Relaxed structures: Cmc21 Si2N2O(110) on P63mc BeO(0001)B

2 cells of Si2N2O(110) on 8 of BeO(0001)B, with [1-10] along [11-20]; the film is strained by +3.1% and −4.0% in the plane and −0.5% along its normal. The learned potential PET-MAD placed the film on the substrate, for up to three pairs of terminations. DFT then relaxed up to 6 Å on each side of the interface, with the rest of the substrate held and the rest of the film rigid, and the same atoms of each slab alone.

The interface (72 Be, 32 N, 88 O and 32 Si atoms), relaxed in r2SCAN+rVV10:
224
Lattice="5.3774 0 0 0 9.3139 0 0 0 50.4" pbc="T T F"
Be 2.721 1.573 6.761
Be 5.344 1.572 6.762
Be 4.033 3.843 6.763
Be 0.032 6.23 6.761
Be 2.655 6.229 6.762
Be 1.345 8.5 6.763
O 1.345 0.776 6.919
O 4.033 5.433 6.919
O 4.032 0.836 6.959
O 2.739 3.077 6.959
O 5.326 3.075 6.959
O 1.344 5.493 6.959
O 0.051 7.734 6.959
O 2.637 7.732 6.959
Be 4.034 0.738 8.558
Be 0.033 3.122 8.558
Be 2.657 3.123 8.559
Be 1.345 5.395 8.558
Be 2.722 7.779 8.558
Be 5.346 7.78 8.559
Be 1.345 0.775 8.675
Be 4.034 5.432 8.675
O 0.006 1.547 9.13
O 2.683 1.548 9.13
O 1.344 3.88 9.147
O 4.033 3.886 9.13
O 2.695 6.204 9.13
O 5.372 6.205 9.13
O 1.345 8.543 9.13
O 4.033 8.537 9.147
Be 0 1.552 10.776
Be 2.689 1.552 10.776
Be 1.344 3.881 10.776
Be 4.033 3.881 10.776
Be 0 6.209 10.776
Be 2.689 6.209 10.776
Be 1.344 8.538 10.776
Be 4.033 8.538 10.776
O 1.344 0.776 11.309
O 4.033 0.776 11.309
O 0 3.105 11.309
O 2.689 3.105 11.309
O 1.344 5.433 11.309
O 4.033 5.433 11.309
O 0 7.762 11.309
O 2.689 7.762 11.309
Be 1.344 0.776 12.959
Be 4.033 0.776 12.959
Be 0 3.105 12.959
Be 2.689 3.105 12.959
Be 1.344 5.433 12.959
Be 4.033 5.433 12.959
Be 0 7.762 12.959
Be 2.689 7.762 12.959
O 0 1.552 13.492
O 2.689 1.552 13.492
O 1.344 3.881 13.492
O 4.033 3.881 13.492
O 0 6.209 13.492
O 2.689 6.209 13.492
O 1.344 8.538 13.492
O 4.033 8.538 13.492
Be 0 1.552 15.142
Be 2.689 1.552 15.142
Be 1.344 3.881 15.142
Be 4.033 3.881 15.142
Be 0 6.209 15.142
Be 2.689 6.209 15.142
Be 1.344 8.538 15.142
Be 4.033 8.538 15.142
O 1.344 0.776 15.675
O 4.033 0.776 15.675
O 0 3.105 15.675
O 2.689 3.105 15.675
O 1.344 5.433 15.675
O 4.033 5.433 15.675
O 0 7.762 15.675
O 2.689 7.762 15.675
Be 1.344 0.776 17.325
Be 4.033 0.776 17.325
Be 0 3.105 17.325
Be 2.689 3.105 17.325
Be 1.344 5.433 17.325
Be 4.033 5.433 17.325
Be 0 7.762 17.325
Be 2.689 7.762 17.325
O 0 1.552 17.858
O 2.689 1.552 17.858
O 1.344 3.881 17.858
O 4.033 3.881 17.858
O 0 6.209 17.858
O 2.689 6.209 17.858
O 1.344 8.538 17.858
O 4.033 8.538 17.858
Be 0 1.552 19.508
Be 2.689 1.552 19.508
Be 1.344 3.881 19.508
Be 4.033 3.881 19.508
Be 0 6.209 19.508
Be 2.689 6.209 19.508
Be 1.344 8.538 19.508
Be 4.033 8.538 19.508
O 1.344 0.776 20.041
O 4.033 0.776 20.041
O 0 3.105 20.041
O 2.689 3.105 20.041
O 1.344 5.433 20.041
O 4.033 5.433 20.041
O 0 7.762 20.041
O 2.689 7.762 20.041
Be 1.349 0.76 21.725
Be 4.029 0.812 21.663
Be 0.03 3.098 21.67
Be 2.659 3.094 21.671
Be 1.349 5.417 21.725
Be 4.029 5.469 21.663
Be 0.03 7.755 21.67
Be 2.659 7.751 21.671
O 4.031 3.909 22.132
O 4.031 8.565 22.132
O 1.348 3.868 22.229
O 1.348 8.525 22.229
O 2.714 1.549 22.28
O 5.354 1.542 22.262
O 2.714 6.206 22.28
O 5.354 6.199 22.262
Be 4.029 3.739 23.625
Be 4.029 8.396 23.625
Be 0.103 1.596 23.946
Be 0.103 6.253 23.946
Be 2.589 1.598 24.005
Be 1.345 3.954 23.976
Be 2.589 6.255 24.005
Be 1.345 8.611 23.976
O 5.298 3.157 24.307
O 5.298 7.814 24.307
O 1.331 0.806 24.378
O 2.777 3.184 24.36
O 1.331 5.463 24.378
O 2.777 7.841 24.36
O 4.005 1.116 25.026
O 4.005 5.773 25.026
Be 4.068 2.767 25.386
Be 4.068 7.424 25.386
Si 3.914 0.501 26.68
N 4.185 3.533 26.731
Si 3.914 5.158 26.68
N 4.186 8.189 26.731
O 2.417 0.939 27.139
O 2.417 5.595 27.139
N 5.111 1.228 27.68
N 5.111 5.885 27.68
Si 4.857 2.87 28.124
Si 4.857 7.527 28.124
Si 1.232 0.556 28.209
Si 1.232 5.213 28.209
N 1.034 3.548 28.53
N 1.034 8.205 28.53
O 3.743 3.069 29.314
O 3.743 7.725 29.314
N 1.707 1.226 29.72
Si 2.16 2.868 29.675
N 1.707 5.883 29.72
Si 2.16 7.525 29.675
N 1.89 3.554 31.222
N 1.89 8.211 31.222
Si 1.497 0.547 31.283
Si 1.497 5.204 31.283
O 5.352 0.82 31.795
O 5.352 5.477 31.795
N 2.654 1.226 32.382
N 2.654 5.883 32.382
Si 2.418 2.88 32.712
Si 2.418 7.537 32.712
Si 4.16 0.548 32.875
Si 4.16 5.205 32.875
N 3.925 3.553 33.205
N 3.925 8.21 33.205
O 1.231 3.153 33.799
O 1.231 7.81 33.799
Si 5.08 2.878 34.302
Si 5.08 7.534 34.302
N 4.678 1.229 34.368
N 4.678 5.886 34.368
Si 4.477 0.551 35.928
N 4.872 3.558 35.861
Si 4.477 5.208 35.928
N 4.872 8.215 35.861
O 2.95 0.82 36.438
O 2.95 5.477 36.438
N 0.253 1.226 37.026
N 0.253 5.883 37.026
Si 0.017 2.88 37.355
Si 0.017 7.537 37.355
Si 1.759 0.548 37.519
Si 1.759 5.205 37.519
N 1.523 3.553 37.849
N 1.523 8.21 37.849
O 4.207 3.153 38.443
O 4.207 7.81 38.443
Si 2.681 2.874 38.939
Si 2.681 7.531 38.939
N 2.297 1.224 39.006
N 2.297 5.881 39.006
N 2.469 3.55 40.501
N 2.469 8.207 40.501
Si 2.076 0.55 40.568
Si 2.076 5.207 40.568
O 0.533 0.827 41.022
O 0.533 5.484 41.022
N 3.234 1.216 41.678
N 3.234 5.873 41.678
Si 3.035 2.877 41.973
Si 3.035 7.534 41.973
Si 4.771 0.578 42.214
Si 4.771 5.235 42.214
N 4.546 3.557 42.431
N 4.546 8.214 42.431
O 1.867 3.263 43.088
O 1.867 7.92 43.088
Si 0.377 2.687 43.209
Si 0.377 7.343 43.209
N 5.36 1.198 43.656
N 5.36 5.855 43.656

The strained slab of Cmc21 Si2N2O(110) alone (32 N, 16 O and 32 Si atoms), relaxed in r2SCAN+rVV10:
80
Lattice="5.3774 0 0 0 9.3139 0 0 0 30.24" pbc="T T F"
N 4.203 3.535 6.583
N 4.202 8.192 6.583
Si 3.817 0.373 7.009
Si 3.817 5.03 7.009
O 2.326 0.947 7.135
O 2.326 5.604 7.135
N 5.034 1.238 7.781
N 5.034 5.894 7.781
Si 4.8 2.915 8.017
Si 4.8 7.571 8.017
Si 1.163 0.557 8.253
Si 1.163 5.214 8.253
N 0.969 3.553 8.544
N 0.969 8.21 8.544
O 3.671 3.141 9.219
O 3.671 7.797 9.219
N 1.717 1.228 9.729
Si 2.121 2.883 9.663
N 1.717 5.885 9.729
Si 2.121 7.54 9.663
N 1.897 3.557 11.225
N 1.897 8.214 11.225
Si 1.509 0.55 11.294
Si 1.509 5.207 11.294
O 5.363 0.825 11.799
O 5.363 5.482 11.799
N 2.665 1.23 12.386
N 2.665 5.888 12.386
Si 2.43 2.884 12.716
Si 2.43 7.541 12.716
Si 4.172 0.552 12.879
Si 4.172 5.209 12.879
N 3.936 3.557 13.209
N 3.936 8.214 13.209
O 1.243 3.157 13.803
O 1.243 7.814 13.803
Si 5.091 2.882 14.306
Si 5.091 7.539 14.306
N 4.689 1.234 14.372
N 4.689 5.891 14.372
Si 4.488 0.555 15.932
N 4.884 3.562 15.865
Si 4.488 5.212 15.932
N 4.884 8.219 15.865
O 2.962 0.825 16.443
O 2.962 5.482 16.443
N 0.264 1.23 17.03
N 0.264 5.888 17.03
Si 0.029 2.884 17.359
Si 0.029 7.541 17.359
Si 1.77 0.552 17.523
Si 1.77 5.209 17.523
N 1.535 3.557 17.853
N 1.535 8.214 17.853
O 4.219 3.157 18.447
O 4.219 7.814 18.447
Si 2.693 2.878 18.944
Si 2.693 7.535 18.944
N 2.309 1.228 19.01
N 2.309 5.885 19.01
N 2.481 3.555 20.505
N 2.481 8.211 20.505
Si 2.087 0.554 20.572
Si 2.087 5.211 20.572
O 0.544 0.831 21.027
O 0.544 5.488 21.027
N 3.245 1.221 21.682
N 3.245 5.878 21.682
Si 3.047 2.881 21.978
Si 3.047 7.538 21.978
Si 4.783 0.583 22.218
Si 4.783 5.24 22.218
N 4.558 3.562 22.435
N 4.558 8.219 22.435
O 1.879 3.267 23.092
O 1.879 7.924 23.092
Si 0.389 2.691 23.213
Si 0.389 7.348 23.213
N 5.372 1.202 23.66
N 5.372 5.859 23.66

The interface (72 Be, 32 N, 88 O and 32 Si atoms), relaxed in r2SCAN+rVV10:
224
Lattice="5.3774 0 0 0 9.3139 0 0 0 51.2" pbc="T T F"
O 2.693 4.628 6.58
O 0.005 9.285 6.58
Be 4.239 0.66 7.543
Be 2.678 3.329 7.528
Be 1.55 5.317 7.543
Be 5.366 7.986 7.528
Be 1.168 0.667 7.554
Be 3.857 5.324 7.554
O 2.691 1.535 7.855
O 0.002 6.191 7.855
Be 5.376 3.11 8.169
Be 2.687 7.767 8.169
O 0.01 1.595 8.314
O 1.302 3.859 8.311
O 4.056 3.853 8.316
O 2.699 6.251 8.314
O 1.367 8.51 8.316
O 3.991 8.515 8.311
Be 2.692 1.553 9.736
Be 0.003 6.209 9.736
Be 5.375 1.518 9.923
Be 1.37 3.886 9.924
Be 4.024 3.886 9.919
Be 2.686 6.175 9.923
Be 1.336 8.543 9.919
Be 4.059 8.543 9.924
O 1.372 0.784 10.397
O 4.007 0.78 10.399
O 0.006 3.094 10.429
O 2.701 3.077 10.397
O 1.318 5.437 10.399
O 4.061 5.442 10.397
O 0.012 7.734 10.397
O 2.695 7.751 10.429
Be 1.344 0.776 12.052
Be 4.033 0.776 12.052
Be 0 3.105 12.052
Be 2.689 3.105 12.052
Be 1.344 5.433 12.052
Be 4.033 5.433 12.052
Be 0 7.762 12.052
Be 2.689 7.762 12.052
O 0 1.552 12.585
O 2.689 1.552 12.585
O 1.344 3.881 12.585
O 4.033 3.881 12.585
O 0 6.209 12.585
O 2.689 6.209 12.585
O 1.344 8.538 12.585
O 4.033 8.538 12.585
Be 0 1.552 14.235
Be 2.689 1.552 14.235
Be 1.344 3.881 14.235
Be 4.033 3.881 14.235
Be 0 6.209 14.235
Be 2.689 6.209 14.235
Be 1.344 8.538 14.235
Be 4.033 8.538 14.235
O 1.344 0.776 14.768
O 4.033 0.776 14.768
O 0 3.105 14.768
O 2.689 3.105 14.768
O 1.344 5.433 14.768
O 4.033 5.433 14.768
O 0 7.762 14.768
O 2.689 7.762 14.768
Be 1.344 0.776 16.418
Be 4.033 0.776 16.418
Be 0 3.105 16.418
Be 2.689 3.105 16.418
Be 1.344 5.433 16.418
Be 4.033 5.433 16.418
Be 0 7.762 16.418
Be 2.689 7.762 16.418
O 0 1.552 16.951
O 2.689 1.552 16.951
O 1.344 3.881 16.951
O 4.033 3.881 16.951
O 0 6.209 16.951
O 2.689 6.209 16.951
O 1.344 8.538 16.951
O 4.033 8.538 16.951
Be 0 1.552 18.601
Be 2.689 1.552 18.601
Be 1.344 3.881 18.601
Be 4.033 3.881 18.601
Be 0 6.209 18.601
Be 2.689 6.209 18.601
Be 1.344 8.538 18.601
Be 4.033 8.538 18.601
O 1.344 0.776 19.134
O 4.033 0.776 19.134
O 0 3.105 19.134
O 2.689 3.105 19.134
O 1.344 5.433 19.134
O 4.033 5.433 19.134
O 0 7.762 19.134
O 2.689 7.762 19.134
Be 1.344 0.776 20.784
Be 4.033 0.776 20.784
Be 0 3.105 20.784
Be 2.689 3.105 20.784
Be 1.344 5.433 20.784
Be 4.033 5.433 20.784
Be 0 7.762 20.784
Be 2.689 7.762 20.784
O 0 1.552 21.317
O 2.689 1.552 21.317
O 1.344 3.881 21.317
O 4.033 3.881 21.317
O 0 6.209 21.317
O 2.689 6.209 21.317
O 1.344 8.538 21.317
O 4.033 8.538 21.317
Be 0.022 1.534 22.934
Be 5.351 6.203 22.946
Be 2.662 1.597 22.96
Be 1.405 3.855 22.962
Be 3.981 3.871 22.958
Be 2.712 6.252 22.962
Be 1.398 8.527 22.961
Be 3.975 8.511 22.967
O 0.026 3.102 23.446
O 1.353 0.774 23.522
O 2.688 3.093 23.461
O 4.02 5.435 23.516
O 2.691 7.746 23.464
O 5.361 7.779 23.478
O 4.002 0.772 23.56
O 1.363 5.432 23.572
Be 5.234 2.965 24.964
Be 0.17 7.664 25.015
Be 1.217 0.72 25.139
Be 4.029 1.068 25.086
Be 4.159 5.384 25.135
Be 1.308 5.744 25.096
O 5.369 1.58 25.592
O 4.287 3.907 25.639
O 5.349 6.275 25.599
O 1.189 8.556 25.692
O 2.789 1.468 26.06
O 2.558 6.04 26.096
Be 3.279 3.072 26.392
Be 2.268 7.72 26.366
N 3.096 8.454 27.497
Si 2.668 0.756 27.639
N 2.747 3.737 27.717
Si 2.55 5.384 27.713
O 1.169 1.081 28.154
O 1.076 5.856 28.19
N 3.832 1.481 28.669
N 3.766 6.107 28.68
Si 3.567 7.78 28.993
Si 3.495 3.106 29.113
Si 5.321 0.785 29.194
Si 5.257 5.451 29.228
N 5.051 3.789 29.529
N 5.079 8.441 29.511
O 2.377 8.026 30.108
O 2.399 3.311 30.309
Si 0.846 7.767 30.628
N 0.394 1.462 30.707
Si 0.815 3.107 30.664
N 0.399 6.125 30.719
N 0.572 3.791 32.214
N 0.62 8.449 32.192
Si 0.199 0.78 32.267
Si 0.195 5.443 32.276
O 4.051 1.056 32.78
O 4.051 5.713 32.78
N 1.353 1.462 33.368
N 1.353 6.119 33.368
Si 1.117 3.115 33.697
Si 1.117 7.772 33.697
Si 2.859 0.783 33.861
Si 2.859 5.44 33.861
N 2.624 3.788 34.191
N 2.624 8.445 34.191
O 5.308 3.388 34.784
O 5.308 8.045 34.784
Si 3.779 3.113 35.288
Si 3.779 7.77 35.288
N 3.377 1.465 35.354
N 3.377 6.122 35.354
N 3.571 3.793 36.847
N 3.571 8.45 36.847
Si 3.176 0.786 36.913
Si 3.176 5.443 36.913
O 1.65 1.056 37.424
O 1.65 5.713 37.424
N 4.329 1.462 38.012
N 4.329 6.119 38.012
Si 4.093 3.115 38.341
Si 4.093 7.772 38.341
Si 0.458 0.783 38.504
Si 0.458 5.44 38.504
N 0.223 3.788 38.834
N 0.223 8.445 38.834
O 2.906 3.388 39.428
O 2.906 8.045 39.428
Si 1.38 3.109 39.925
Si 1.38 7.766 39.925
N 0.996 1.459 39.992
N 0.996 6.116 39.992
N 1.168 3.786 41.487
N 1.168 8.443 41.487
Si 0.775 0.785 41.553
Si 0.775 5.442 41.553
O 4.609 1.063 42.008
O 4.609 5.719 42.008
N 1.933 1.452 42.663
N 1.933 6.109 42.663
Si 1.734 3.112 42.959
Si 1.734 7.769 42.959
Si 3.471 0.814 43.2
Si 3.471 5.471 43.2
N 3.245 3.793 43.417
N 3.245 8.45 43.417
O 0.566 3.498 44.074
O 0.566 8.155 44.074
Si 4.454 2.922 44.194
Si 4.454 7.579 44.194
N 4.059 1.433 44.641
N 4.059 6.09 44.641
